Relaxed structures from a DFT study of aniline adsorbed on amorphous SiO2 with 4.1 F per nm²

They can include metastable forms and reference structures, such as a clean host or a free molecule. Learned potentials proposed many of the starting structures, and made any amorphous part.

A slab (C6F6H13NO54Si29), relaxed in r2SCAN+rVV10 with the first 34 atoms held:
109
Lattice="12.0481 0 0 -0.1842 12.0409 0 0 0 31" pbc="T T F"
H 6.495 8.504 5
H 1.397 2.37 5.221
H 5.891 4.253 5.189
H 11.44 11.547 5.236
O 0.269 11.591 5.618
O 0.771 2.226 5.933
O 8.161 3.645 6.092
H 10.633 4.226 6.212
Si 6.606 3.958 6.436
Si 6.571 8.685 6.449
Si 0.771 0.764 6.654
O 7.192 10.182 6.744
H 2.94 4.14 6.884
Si 9.444 3.98 7.027
O 5.941 2.668 7.147
O 7.549 7.546 7.092
O 5.076 8.57 7.086
O 2.237 0.405 7.21
O 6.488 5.182 7.481
O 9.145 0.083 7.704
O 11.695 0.874 7.784
O 9.067 5.368 7.81
O 3.884 10.753 7.875
O 9.703 2.679 7.951
Si 7.654 6.183 7.968
Si 7.948 10.878 8
Si 3.326 0.06 8.346
Si 10.2 1.178 8.301
Si 4.285 9.267 8.312
O 8.806 9.659 8.647
O 2.967 8.441 8.835
O 6.863 11.426 9.101
O 5.329 9.28 9.562
O 2.308 11.819 9.685
Si 3.015 4.298 8.327
O 3.019 5.893 8.468
O 4.471 1.163 8.66
Si 5.358 2.515 8.661
O 4.383 3.747 8.989
O 1.802 3.585 9.129
O 7.307 6.455 9.521
Si 2.839 7.024 9.575
O 6.535 2.617 9.785
O 10.349 1.103 9.902
Si 9.178 9.484 10.223
O 1.384 6.794 10.26
O 11.735 3.292 10.536
O 10.653 10.035 10.502
O 4.112 7.042 10.595
O 9.047 3.193 10.742
Si 1.306 3.324 10.653
O 9.002 7.967 10.74
Si 7.102 11.5 10.708
Si 10.461 2.382 10.902
Si 4.953 8.404 10.925
Si 7.62 2.444 10.971
Si 7.656 7.091 10.956
Si 1.998 0.299 11.13
O 7.969 0.87 11.052
O 8.136 10.345 11.101
O 1.955 1.929 11.196
O 0.313 11.823 11.349
O 6.394 7.955 11.525
O 1.712 4.593 11.599
Si 1.182 6.125 11.733
O 5.85 11.378 11.732
O 3.978 9.308 11.836
Si 11.396 10.629 11.807
O 7.972 5.942 12.044
O 2.739 11.643 12.268
O 10.716 1.86 12.399
O 11.727 6.08 12.374
O 0.196 9.376 12.365
O 7.113 2.814 12.468
H 4.454 2.752 12.719
H 5.394 5.025 12.691
O 1.914 7.235 12.675
O 10.345 11.286 12.87
Si 3.35 10.296 12.952
C 4.068 3.496 13.406
C 4.6 4.777 13.387
Si 1.132 8.497 13.351
Si 5.897 11.392 13.374
Si 10.265 0.741 13.459
Si 8.567 5.696 13.51
F 9.2 4.256 13.575
Si 7.372 1.939 13.822
O 6.196 0.843 13.942
O 8.745 1.082 13.866
Si 11.319 6.493 13.903
O 9.723 6.744 13.911
O 2.262 9.521 13.877
F 7.112 10.515 13.855
O 4.542 10.749 13.936
H 5.609 7.094 13.99
N 4.628 7.054 14.222
H 2.635 2.157 14.297
C 3.042 3.161 14.282
C 4.117 5.756 14.26
O 0.095 7.802 14.4
F 7.415 5.805 14.565
F 11.157 0.885 14.743
F 11.638 5.308 14.884
F 7.293 2.901 15.051
C 2.543 4.138 15.136
C 3.069 5.423 15.125
H 4.442 7.591 15.056
H 1.738 3.902 15.82
H 2.679 6.175 15.805

A slab (C6F6H13NO54Si29), relaxed in r2SCAN+rVV10 with the first 34 atoms held:
109
Lattice="12.0481 0 0 -0.1842 12.0409 0 0 0 31" pbc="T T F"
H 6.495 8.504 5
H 1.397 2.37 5.221
H 5.891 4.253 5.189
H 11.44 11.547 5.236
O 0.269 11.591 5.618
O 0.771 2.226 5.933
O 8.161 3.645 6.092
H 10.633 4.226 6.212
Si 6.606 3.958 6.436
Si 6.571 8.685 6.449
Si 0.771 0.764 6.654
O 7.192 10.182 6.744
H 2.94 4.14 6.884
Si 9.444 3.98 7.027
O 5.941 2.668 7.147
O 7.549 7.546 7.092
O 5.076 8.57 7.086
O 2.237 0.405 7.21
O 6.488 5.182 7.481
O 9.145 0.083 7.704
O 11.695 0.874 7.784
O 9.067 5.368 7.81
O 3.884 10.753 7.875
O 9.703 2.679 7.951
Si 7.654 6.183 7.968
Si 7.948 10.878 8
Si 3.326 0.06 8.346
Si 10.2 1.178 8.301
Si 4.285 9.267 8.312
O 8.806 9.659 8.647
O 2.967 8.441 8.835
O 6.863 11.426 9.101
O 5.329 9.28 9.562
O 2.308 11.819 9.685
Si 3.015 4.299 8.327
O 3.018 5.893 8.468
O 4.471 1.163 8.66
Si 5.358 2.515 8.661
O 4.383 3.747 8.989
O 1.801 3.586 9.128
O 7.305 6.456 9.52
Si 2.838 7.024 9.576
O 6.534 2.617 9.786
O 10.349 1.104 9.903
Si 9.176 9.483 10.224
O 1.383 6.795 10.261
O 11.735 3.294 10.534
O 10.65 10.035 10.503
O 4.111 7.042 10.595
O 9.046 3.194 10.741
Si 1.305 3.325 10.652
O 9 7.967 10.74
Si 7.101 11.501 10.708
Si 10.461 2.383 10.901
Si 4.954 8.403 10.925
Si 7.621 2.444 10.972
Si 7.654 7.09 10.955
Si 1.996 0.299 11.129
O 7.969 0.87 11.052
O 8.134 10.345 11.101
O 1.952 1.928 11.192
O 0.311 11.824 11.347
O 6.393 7.953 11.526
O 1.711 4.594 11.597
Si 1.181 6.125 11.734
O 5.848 11.38 11.732
O 3.983 9.303 11.845
Si 11.394 10.63 11.806
O 7.971 5.939 12.04
O 2.737 11.641 12.266
O 10.717 1.862 12.398
O 11.726 6.08 12.376
O 0.196 9.378 12.364
O 7.116 2.815 12.469
H 4.485 2.716 12.694
O 1.912 7.236 12.675
H 5.398 5 12.755
O 10.345 11.288 12.871
Si 3.35 10.297 12.954
C 4.064 3.439 13.384
C 4.58 4.726 13.413
Si 1.131 8.499 13.351
Si 5.896 11.393 13.374
Si 10.267 0.744 13.459
Si 8.561 5.704 13.509
F 9.193 4.262 13.586
Si 7.375 1.94 13.824
O 6.2 0.843 13.943
O 8.748 1.086 13.869
Si 11.313 6.498 13.903
O 9.718 6.752 13.906
O 2.261 9.522 13.878
F 7.11 10.514 13.853
O 4.54 10.755 13.937
H 5.546 7.032 14.127
H 2.618 2.062 14.191
C 3.01 3.071 14.213
C 4.052 5.68 14.29
N 4.555 6.98 14.306
O 0.092 7.805 14.4
F 7.405 5.821 14.56
F 11.163 0.889 14.742
F 11.625 5.316 14.889
F 7.292 2.903 15.051
C 2.463 4.023 15.064
C 2.972 5.315 15.102
H 4.318 7.501 15.138
H 1.634 3.761 15.71
H 2.544 6.046 15.783

A slab (C6F6H13NO54Si29), relaxed in r2SCAN+rVV10 with the first 34 atoms held:
109
Lattice="12.0481 0 0 -0.1842 12.0409 0 0 0 31" pbc="T T F"
H 6.495 8.504 5
H 1.397 2.37 5.221
H 5.891 4.253 5.189
H 11.44 11.547 5.236
O 0.269 11.591 5.618
O 0.771 2.226 5.933
O 8.161 3.645 6.092
H 10.633 4.226 6.212
Si 6.606 3.958 6.436
Si 6.571 8.685 6.449
Si 0.771 0.764 6.654
O 7.192 10.182 6.744
H 2.94 4.14 6.884
Si 9.444 3.98 7.027
O 5.941 2.668 7.147
O 7.549 7.546 7.092
O 5.076 8.57 7.086
O 2.237 0.405 7.21
O 6.488 5.182 7.481
O 9.145 0.083 7.704
O 11.695 0.874 7.784
O 9.067 5.368 7.81
O 3.884 10.753 7.875
O 9.703 2.679 7.951
Si 7.654 6.183 7.968
Si 7.948 10.878 8
Si 3.326 0.06 8.346
Si 10.2 1.178 8.301
Si 4.285 9.267 8.312
O 8.806 9.659 8.647
O 2.967 8.441 8.835
O 6.863 11.426 9.101
O 5.329 9.28 9.562
O 2.308 11.819 9.685
Si 3.014 4.298 8.327
O 3.017 5.893 8.46
O 4.471 1.163 8.659
Si 5.356 2.516 8.659
O 4.385 3.75 8.988
O 1.806 3.581 9.133
O 7.314 6.448 9.525
Si 2.84 7.021 9.571
O 6.535 2.619 9.783
O 10.349 1.105 9.903
Si 9.18 9.478 10.223
O 1.389 6.786 10.259
O 11.734 3.299 10.538
O 10.656 10.025 10.504
O 4.119 7.037 10.583
Si 1.308 3.323 10.657
O 9.003 7.963 10.74
Si 7.103 11.496 10.708
O 9.046 3.189 10.754
Si 10.465 2.382 10.904
Si 4.961 8.397 10.92
Si 7.618 2.443 10.968
Si 7.66 7.083 10.964
Si 1.997 0.29 11.131
O 7.962 0.87 11.058
O 8.14 10.345 11.1
O 1.93 1.917 11.198
O 0.325 11.79 11.367
O 6.397 7.952 11.521
O 1.719 4.588 11.603
Si 1.192 6.122 11.737
O 5.85 11.369 11.732
Si 11.396 10.603 11.819
O 3.996 9.28 11.865
O 7.97 5.943 12.062
O 2.764 11.647 12.257
O 10.729 1.849 12.396
O 11.741 6.073 12.379
O 0.174 9.342 12.386
O 7.087 2.814 12.464
O 1.927 7.235 12.67
H 4.88 3.203 12.848
H 5.395 5.521 12.918
O 10.342 11.275 12.872
Si 3.355 10.296 12.951
N 3.977 3.331 13.275
Si 1.139 8.481 13.369
Si 5.899 11.388 13.373
Si 10.27 0.731 13.454
F 9.218 4.244 13.546
Si 8.579 5.688 13.524
H 3.657 2.5 13.748
C 4.646 5.614 13.698
Si 7.377 1.934 13.816
O 6.19 0.847 13.932
O 8.748 1.084 13.853
Si 11.333 6.475 13.913
O 9.741 6.734 13.914
O 2.252 9.538 13.866
F 7.12 10.526 13.859
O 4.543 10.753 13.939
C 3.83 4.515 13.984
H 5.204 7.611 14.216
C 4.528 6.788 14.424
O 0.112 7.777 14.42
F 7.464 5.76 14.611
F 11.153 0.877 14.744
F 11.644 5.274 14.878
F 7.282 2.899 15.04
C 2.843 4.651 14.967
H 2.187 3.815 15.187
C 3.572 6.909 15.427
C 2.724 5.836 15.68
H 3.491 7.823 16.002
H 1.964 5.914 16.449

A slab (C6F6H13NO54Si29), relaxed in r2SCAN+rVV10 with the first 34 atoms held:
109
Lattice="12.0481 0 0 -0.1842 12.0409 0 0 0 31" pbc="T T F"
H 6.495 8.504 5
H 1.397 2.37 5.221
H 5.891 4.253 5.189
H 11.44 11.547 5.236
O 0.269 11.591 5.618
O 0.771 2.226 5.933
O 8.161 3.645 6.092
H 10.633 4.226 6.212
Si 6.606 3.958 6.436
Si 6.571 8.685 6.449
Si 0.771 0.764 6.654
O 7.192 10.182 6.744
H 2.94 4.14 6.884
Si 9.444 3.98 7.027
O 5.941 2.668 7.147
O 7.549 7.546 7.092
O 5.076 8.57 7.086
O 2.237 0.405 7.21
O 6.488 5.182 7.481
O 9.145 0.083 7.704
O 11.695 0.874 7.784
O 9.067 5.368 7.81
O 3.884 10.753 7.875
O 9.703 2.679 7.951
Si 7.654 6.183 7.968
Si 7.948 10.878 8
Si 3.326 0.06 8.346
Si 10.2 1.178 8.301
Si 4.285 9.267 8.312
O 8.806 9.659 8.647
O 2.967 8.441 8.835
O 6.863 11.426 9.101
O 5.329 9.28 9.562
O 2.308 11.819 9.685
Si 3.018 4.299 8.328
O 3.019 5.894 8.466
O 4.471 1.163 8.659
Si 5.36 2.514 8.662
O 4.387 3.748 8.989
O 1.806 3.589 9.136
O 7.302 6.454 9.52
Si 2.837 7.024 9.575
O 6.534 2.612 9.79
O 10.347 1.099 9.902
Si 9.177 9.476 10.225
O 1.384 6.796 10.26
O 11.733 3.287 10.529
O 10.653 10.018 10.511
O 4.112 7.043 10.592
O 9.047 3.188 10.739
Si 1.303 3.326 10.657
O 8.998 7.959 10.739
Si 7.103 11.495 10.708
Si 10.461 2.377 10.901
Si 4.96 8.4 10.92
Si 7.624 2.436 10.973
Si 7.654 7.08 10.958
Si 1.989 0.299 11.126
O 7.974 0.862 11.052
O 8.133 10.338 11.101
O 1.951 1.929 11.199
O 0.301 11.833 11.331
O 6.393 7.945 11.525
O 1.69 4.596 11.608
Si 1.163 6.131 11.733
O 5.848 11.376 11.732
Si 11.405 10.626 11.804
O 4.001 9.276 11.879
O 7.965 5.923 12.037
O 2.726 11.626 12.26
O 10.718 1.856 12.397
H 5.414 4.78 12.395
O 11.701 6.102 12.355
O 0.242 9.398 12.357
O 7.127 2.798 12.474
H 4.399 2.536 12.717
O 1.898 7.23 12.684
O 10.356 11.279 12.873
Si 3.347 10.295 12.959
C 4.649 4.631 13.147
C 4.082 3.374 13.326
Si 1.131 8.495 13.373
Si 5.899 11.386 13.374
Si 10.276 0.734 13.459
Si 8.529 5.688 13.518
F 9.177 4.252 13.591
Si 7.386 1.929 13.829
H 4.69 6.683 13.776
F 7.106 10.496 13.848
O 8.759 1.072 13.876
C 4.241 5.705 13.919
Si 11.285 6.513 13.885
O 9.688 6.736 13.915
O 2.278 9.507 13.895
O 4.535 10.766 13.939
O 6.213 0.831 13.952
C 3.093 3.208 14.288
H 2.641 2.234 14.44
O 0.03 7.84 14.377
F 7.373 5.794 14.561
F 11.177 0.883 14.738
F 11.649 5.334 14.861
C 3.245 5.545 14.886
F 7.301 2.887 15.06
C 2.671 4.281 15.06
N 2.781 6.647 15.602
H 3.463 7.378 15.74
H 1.892 4.144 15.802
H 2.3 6.421 16.459
